Relaxed surfaces of Y2Zn8Cu3Al6 (R-3m)

Miller indices refer to the conventional cell with roughly a = 8.8 Å, c = 12.9 Å. A slab's termination, or an adsorbate's site, needn't be the most stable one. Unless it was free, the lattice is the bulk crystal's, which may come from another functional.

A (10-11) slab (24 Al, 12 Cu, 8 Y and 32 Zn atoms), relaxed in PBEsol:
76
Lattice="8.8345 0 0 0 9.9561 0 0 0 28.4412" pbc="T T F"
Cu 4.417 5.402 8.051
Zn 2.195 4.718 8.555
Zn 6.64 4.718 8.555
Zn 2.087 9.726 8.596
Zn 6.748 9.726 8.596
Al 3.055 7.335 8.683
Al 5.779 7.335 8.683
Al 1.314 2.252 8.766
Al 7.52 2.252 8.766
Y 4.417 2.4 8.827
Y 0 7.319 8.852
Zn 4.417 9.42 9.827
Zn 0 4.419 9.853
Zn 0 9.891 10.275
Zn 4.417 4.857 10.468
Al 2.562 1.066 10.884
Al 6.272 1.066 10.884
Cu 2.174 3.55 10.943
Cu 6.66 3.55 10.943
Al 1.896 6.052 10.865
Al 6.938 6.052 10.865
Cu 2.252 8.534 10.951
Cu 6.582 8.534 10.951
Zn 0 2.222 11.512
Zn 4.417 7.215 11.526
Zn 0 7.685 11.926
Zn 4.417 2.689 11.967
Al 3.083 4.839 12.932
Al 5.752 4.839 12.932
Al 1.33 9.814 12.923
Al 7.504 9.814 12.923
Y 0 4.811 13.112
Y 4.417 9.788 13.127
Zn 2.232 2.354 13.217
Zn 6.602 2.354 13.217
Zn 2.189 7.339 13.213
Zn 6.645 7.339 13.213
Cu 0 1.599 14.19
Cu 4.417 6.554 14.252
Zn 2.228 0.814 15.228
Zn 6.606 0.814 15.228
Zn 2.185 5.799 15.224
Zn 6.649 5.799 15.224
Y 4.417 3.342 15.329
Y 0 8.321 15.315
Al 1.335 3.314 15.509
Al 7.5 3.314 15.509
Al 3.087 8.296 15.518
Al 5.748 8.296 15.518
Zn 4.417 0.469 16.515
Zn 0 5.464 16.474
Zn 0 0.938 16.915
Zn 4.417 5.932 16.929
Cu 2.243 4.603 17.498
Cu 6.592 4.603 17.498
Cu 2.165 9.576 17.49
Cu 6.67 9.576 17.49
Al 2.521 2.102 17.576
Al 6.313 2.102 17.576
Al 1.855 7.087 17.557
Al 6.98 7.087 17.557
Zn 0 3.296 17.973
Zn 4.417 8.219 18.166
Zn 4.417 3.734 18.588
Zn 0 8.689 18.614
Y 4.417 0.834 19.59
Y 0 5.753 19.614
Al 3.103 5.902 19.675
Al 5.731 5.902 19.675
Al 1.362 0.818 19.758
Al 7.473 0.818 19.758
Zn 2.331 8.384 19.845
Zn 6.504 8.384 19.845
Zn 2.222 3.436 19.886
Zn 6.612 3.436 19.886
Cu 0 2.752 20.391

A (10-11) slab (12 Al, 6 Cu, 4 Y and 16 Zn atoms), relaxed in PBEsol with the first 13 atoms held:
38
Lattice="6.6553 0 0 -0.7917 6.608 0 0 0 27.4439" pbc="T T F"
Zn 5.028 1.444 11.602
Zn 0.885 5.121 11.975
Al 0.973 0.914 12.913
Al 5.072 5.533 12.913
Zn -0.29 3.248 13.223
Y 3.079 3.173 13.156
Zn 2.604 6.51 13.223
Cu 5.468 1.054 14.221
Zn 0.885 2.206 15.218
Zn 3.779 5.467 15.218
Y 0.41 5.542 15.285
Al 3.307 1.194 15.528
Al 5.072 3.182 15.528
Cu 6.365 0.257 8.021
Zn 1.671 1.496 8.55
Zn 4.577 4.771 8.55
Al 4.05 0.508 8.75
Al 5.841 2.527 8.75
Y 1.13 4.903 8.828
Zn 3.355 2.928 9.842
Zn -0.711 6.537 10.446
Cu 2.577 0.743 10.948
Al 0.924 2.643 10.886
Cu 5.432 3.961 10.948
Al 3.349 5.377 10.886
Zn 2.582 3.614 16.492
Zn 5.94 0.635 16.931
Cu 1.732 1.374 17.484
Cu 4.705 4.725 17.484
Al 0.121 3.303 17.56
Al 2.598 6.095 17.56
Zn 4.226 2.155 18.16
Zn 0.135 5.785 18.593
Y 2.296 3.868 19.586
Al 0.227 1.579 19.711
Al 4.323 6.195 19.711
Zn 2.723 0.712 19.828
Zn 5.481 3.819 19.828

A (0001) slab (18 Al, 9 Cu, 6 Y and 24 Zn atoms), relaxed in PBEsol with the first 19 atoms held:
57
Lattice="8.8345 0 0 -4.4172 7.6509 0 0 0 26.8844" pbc="T T F"
Y 0 5.101 11.925
Al 2.659 0 11.985
Al 6.176 0 11.985
Al -1.329 2.303 11.985
Al 1.329 2.303 11.985
Y 4.417 2.55 12.045
Al -3.088 5.348 11.985
Al 3.088 5.348 11.985
Zn 0 0 13.286
Zn 4.417 0.033 13.959
Zn 2.237 3.809 13.959
Zn 6.597 3.809 13.959
Cu 0 2.55 14.123
Cu -2.209 6.376 14.123
Cu 2.209 6.376 14.123
Zn 2.237 1.292 14.286
Zn 6.597 1.292 14.286
Zn 4.417 5.068 14.286
Zn 0 5.101 14.959
Al 3.081 0.246 7.584
Al 5.753 0.246 7.584
Al 1.754 2.546 7.584
Al 7.081 2.546 7.584
Al 3.089 4.859 7.584
Al 5.745 4.859 7.584
Y 0 0 7.794
Y 0 5.101 7.922
Zn 4.417 2.55 8.827
Zn 0 2.557 9.642
Zn -2.203 6.372 9.642
Zn 2.203 6.372 9.642
Cu 2.232 1.289 9.843
Cu 6.602 1.289 9.843
Cu 4.417 5.073 9.843
Zn -2.197 3.832 9.966
Zn 2.197 3.832 9.966
Zn 0 7.637 9.966
Zn 0 0 10.711
Y 4.417 2.55 16.054
Y 0 0 16.327
Al -1.339 2.781 16.303
Al 1.339 2.781 16.303
Al -2.679 5.101 16.303
Al 2.679 5.101 16.303
Al -1.339 7.42 16.303
Al 1.339 7.42 16.303
Zn 0 5.101 18.136
Cu 4.417 0.057 18.366
Zn 2.235 1.29 18.423
Zn 6.599 1.29 18.423
Cu 2.258 3.797 18.366
Cu 6.577 3.797 18.366
Zn 4.417 5.07 18.423
Zn 0 2.543 18.632
Zn -2.215 6.379 18.632
Zn 2.215 6.379 18.632
Zn 4.417 2.55 18.996

A (11-20) slab (18 Al, 9 Cu, 6 Y and 24 Zn atoms), relaxed in PBEsol with the first 22 atoms held:
57
Lattice="6.6553 0 0 1.5834 9.8294 0 0 0 28.5517" pbc="T T F"
Al 4.891 1.479 12.067
Al 3.348 8.35 12.067
Al 0.792 4.915 12.496
Cu 0.396 2.457 12.947
Zn 4.979 3.981 12.918
Zn 3.26 5.848 12.918
Cu 1.188 7.372 12.947
Zn 2.468 0.934 12.975
Zn 5.771 8.896 12.975
Al 0 0 13.397
Al 2.556 3.436 13.826
Al 5.682 6.394 13.826
Zn 1.293 1.492 15.155
Y 4.662 1.592 15.155
Zn 6.611 3.918 15.155
Cu 4.119 4.915 15.155
Zn 1.627 5.912 15.155
Y 3.576 8.237 15.155
Zn 6.945 8.337 15.155
Al 2.556 3.436 16.484
Al 5.682 6.394 16.484
Al 0 0 16.914
Al 2.726 3.346 7.794
Al 6.625 0.008 8.253
Zn 2.38 0.923 8.523
Cu 0.493 2.482 8.642
Zn 5.044 4.147 8.577
Zn 3.212 5.786 8.55
Zn 5.851 8.851 8.614
Al 7.42 4.973 8.733
Cu 7.808 7.411 8.713
Al 4.779 1.64 9.176
Al 3.429 8.274 9.241
Cu 3.314 0.043 10.736
Zn 6.16 3.427 10.736
Y 5.468 6.514 10.679
Zn 0.823 0.999 10.793
Zn 2.061 6.372 10.752
Zn 7.411 8.845 10.844
Y 2.782 3.298 10.871
Cu 7.034 2.486 17.307
Zn 2.44 0.914 17.351
Zn 4.98 4.013 17.442
Cu 7.837 7.376 17.353
Zn 5.701 8.86 17.387
Zn 3.243 5.909 17.453
Al 0.796 4.903 17.907
Al 4.891 1.487 18.187
Al 3.205 8.416 18.616
Zn 0.826 1.021 19.53
Y 2.839 3.293 19.542
Y 5.437 6.493 19.499
Zn 7.33 8.842 19.541
Cu 3.323 0.116 19.59
Zn 6.16 3.375 19.702
Zn 1.982 6.386 19.735
Al 5.12 1.275 20.816

A (01-11) slab (30 Al, 15 Cu, 10 Y and 40 Zn atoms), relaxed in PBEsol with the first 28 atoms held:
95
Lattice="8.8345 0 0 -4.4172 14.9341 0 0 0 26.1391" pbc="T T F"
Al -1.329 5.91 11.148
Al 1.329 5.91 11.148
Zn 0 12.132 11.602
Zn 4.417 12.727 11.919
Cu 0 7.872 12.03
Zn 4.417 3.018 12.142
Zn 0 3.613 12.459
Al -1.329 9.835 12.913
Al 1.329 9.835 12.913
Zn 2.237 2.092 13.056
Zn 6.597 2.092 13.056
Al 2.659 4.73 13.125
Al 6.176 4.73 13.125
Y 4.417 9.657 13.095
Cu -2.209 12.197 13.125
Cu 2.209 12.197 13.125
Zn 2.237 7.368 13.195
Zn 6.597 7.368 13.195
Y 0 14.737 13.156
Al -3.088 14.559 13.338
Al 3.088 14.559 13.338
Zn 0 5.847 13.792
Zn 4.417 6.442 14.109
Cu 0 1.588 14.221
Zn 0 11.667 14.332
Zn 4.417 12.262 14.649
Al 1.329 3.55 15.103
Al 7.505 3.55 15.103
Zn 0 0.641 8.048
Cu 4.417 5.645 8.183
Zn 4.417 1.157 8.311
Al 3.004 7.587 8.331
Al 5.829 7.588 8.329
Al 2.005 2.389 8.548
Al 6.83 2.389 8.551
Zn -2.206 14.633 8.555
Zn 2.204 14.634 8.554
Zn 2.174 5.059 8.783
Zn 6.66 5.06 8.785
Y -0.001 7.373 8.819
Cu -2.095 9.815 8.822
Cu 2.094 9.815 8.821
Al -1.32 12.169 8.757
Al 1.321 12.17 8.753
Y 4.417 12.413 8.856
Zn 4.417 3.488 9.403
Zn 0 4.023 9.5
Zn 4.416 9.352 9.77
Cu 0 14.098 9.897
Zn 0 9.922 10.284
Al 3.064 1.171 10.718
Al 5.769 1.172 10.718
Y -0.001 1.082 10.943
Cu 2.146 3.518 10.916
Cu 6.688 3.517 10.917
Zn -2.265 8.368 10.862
Zn 2.263 8.368 10.86
Al -2.596 11.028 10.9
Al 2.595 11.029 10.898
Y 4.417 6.117 11.013
Zn -2.24 13.638 10.975
Zn 2.241 13.639 10.974
Y 4.417 3.352 15.258
Cu 2.159 5.929 15.341
Cu 6.676 5.929 15.341
Y 0.001 8.359 15.309
Zn 2.177 10.749 15.283
Zn -2.177 10.75 15.283
Zn 2.257 1.085 15.37
Zn 6.581 1.086 15.372
Al -1.816 13.363 15.357
Al 1.817 13.362 15.359
Al 3.07 8.287 15.538
Al 5.766 8.288 15.538
Zn 4.418 14.481 15.98
Cu 4.418 10.304 16.37
Zn 4.418 0.117 16.49
Zn 0 5.384 16.783
Zn 4.417 5.949 16.838
Y 0.001 2.128 17.438
Zn 2.317 4.404 17.444
Zn 6.517 4.405 17.446
Y 0 11.973 17.398
Cu -2.323 14.611 17.428
Cu 2.324 14.612 17.429
Al -3.095 12.238 17.496
Al 3.096 12.238 17.499
Al -2.007 7.053 17.696
Al 2.008 7.053 17.694
Zn -2.218 9.759 17.71
Zn 2.22 9.759 17.711
Al 3.044 1.961 17.808
Al 5.792 1.962 17.806
Zn 4.418 8.286 17.936
Zn 0.001 8.814 18.202
